Relaxed structures: Pnma Ni2Si(100) on P4/nmm BaHBr(001)

4 cells of Ni2Si(100) on 5 of BaHBr(001), with [02-1] along [120]; the film is strained by +2.1% and −3.4% in the plane and +1.5% along its normal. The learned potential PET-MAD placed the film on the substrate, for up to three pairs of terminations. DFT then relaxed up to 6 Å on each side of the interface, with the rest of the substrate held and the rest of the film rigid, and the same atoms of each slab alone.

The strained slab of Pnma Ni2Si(100) alone (80 Ni and 40 Si atoms), relaxed in r2SCAN+rVV10:
120
Lattice="4.5178 9.0355 0 -9.0355 4.5178 0 0 0 25.6" pbc="T T F"
Si 0.199 5.161 7.148
Si -7.707 6.291 7.148
Si -0.93 8.55 7.149
Si -2.059 11.938 7.149
Ni -0.872 1.039 7.151
Ni -2.001 4.428 7.151
Ni -3.131 7.816 7.151
Ni -4.26 11.204 7.151
Si -2.599 2.346 7.602
Si -3.729 5.734 7.602
Si 3.048 7.993 7.602
Si -4.858 9.123 7.601
Ni -5.925 5.003 7.717
Ni 0.852 7.261 7.717
Ni -7.055 8.391 7.717
Ni -0.278 10.65 7.717
Ni -0.315 3.107 8.245
Ni -8.221 4.237 8.245
Ni -1.444 6.496 8.245
Ni -2.574 9.884 8.245
Ni -3.949 3.779 8.74
Ni 2.828 6.038 8.74
Ni -5.078 7.167 8.74
Ni 1.699 9.426 8.74
Ni 0.474 5.252 9.45
Ni -7.432 6.382 9.45
Si -0.606 1.128 9.498
Si -1.735 4.516 9.498
Si -2.864 7.905 9.498
Ni -0.655 8.641 9.45
Si -3.994 11.293 9.498
Ni -1.785 12.029 9.45
Si -5.669 5.088 9.978
Si 1.107 7.346 9.978
Si -6.799 8.476 9.978
Si -0.022 10.735 9.978
Ni -2.349 2.429 10.172
Ni -3.479 5.818 10.173
Ni 3.298 8.077 10.173
Ni -4.608 9.206 10.173
Ni 0.011 3.215 10.785
Ni -7.896 4.345 10.785
Ni -1.119 6.603 10.785
Ni -2.248 9.992 10.785
Ni -4.502 3.595 11.252
Ni 2.275 5.854 11.252
Ni -5.631 6.983 11.252
Ni 1.146 9.242 11.252
Ni -0.964 1.007 11.81
Ni -2.093 4.396 11.81
Ni -3.223 7.784 11.81
Ni -4.352 11.172 11.81
Si 0.098 5.125 12.04
Si -7.808 6.255 12.039
Si -1.031 8.514 12.039
Si -2.161 11.902 12.039
Si -2.721 2.311 12.451
Si -3.85 5.699 12.451
Si 2.926 7.958 12.451
Si -4.98 9.087 12.451
Ni 1.868 3.835 12.667
Ni -6.039 4.965 12.667
Ni 0.738 7.224 12.667
Ni -0.391 10.612 12.667
Ni -0.522 3.021 13.272
Ni -1.652 6.409 13.272
Ni -2.781 9.797 13.272
Ni -3.911 13.186 13.272
Ni -3.925 3.789 13.7
Ni 2.851 6.048 13.7
Ni -5.055 7.177 13.7
Ni 1.722 9.436 13.7
Ni 0.45 5.24 14.288
Ni -7.456 6.37 14.288
Ni -0.68 8.629 14.288
Ni -1.809 12.017 14.288
Si -0.599 1.122 14.568
Si -1.728 4.511 14.568
Si -2.858 7.899 14.568
Si -3.987 11.287 14.568
Si -5.729 5.065 14.956
Si 1.048 7.324 14.956
Si -6.859 8.453 14.956
Si -0.082 10.712 14.956
Ni -2.379 2.415 15.17
Ni -3.509 5.804 15.17
Ni 3.268 8.062 15.17
Ni -4.638 9.192 15.17
Ni 0.024 3.215 15.734
Ni -7.882 4.345 15.734
Ni -1.105 6.604 15.734
Ni -2.235 9.992 15.734
Ni -4.428 3.617 16.095
Ni 2.349 5.875 16.095
Ni -5.558 7.005 16.095
Ni 1.219 9.264 16.095
Ni -0.996 0.994 16.815
Ni -2.125 4.383 16.815
Ni -3.255 7.771 16.815
Ni -4.384 11.159 16.815
Ni 1.83 3.82 17.371
Ni -6.076 4.95 17.371
Si 0.028 5.102 17.443
Si -7.878 6.232 17.443
Ni 0.701 7.208 17.371
Si -1.102 8.49 17.443
Ni -0.428 10.597 17.371
Si -2.231 11.879 17.443
Si -2.721 2.302 17.534
Si -3.851 5.691 17.534
Si 2.926 7.949 17.534
Si -4.98 9.079 17.534
Ni -0.568 3.018 18.116
Ni -1.697 6.407 18.116
Ni -2.827 9.795 18.116
Ni -3.956 13.183 18.116
Ni -4.237 3.679 18.437
Ni 2.539 5.938 18.437
Ni -5.367 7.068 18.437
Ni 1.41 9.326 18.437
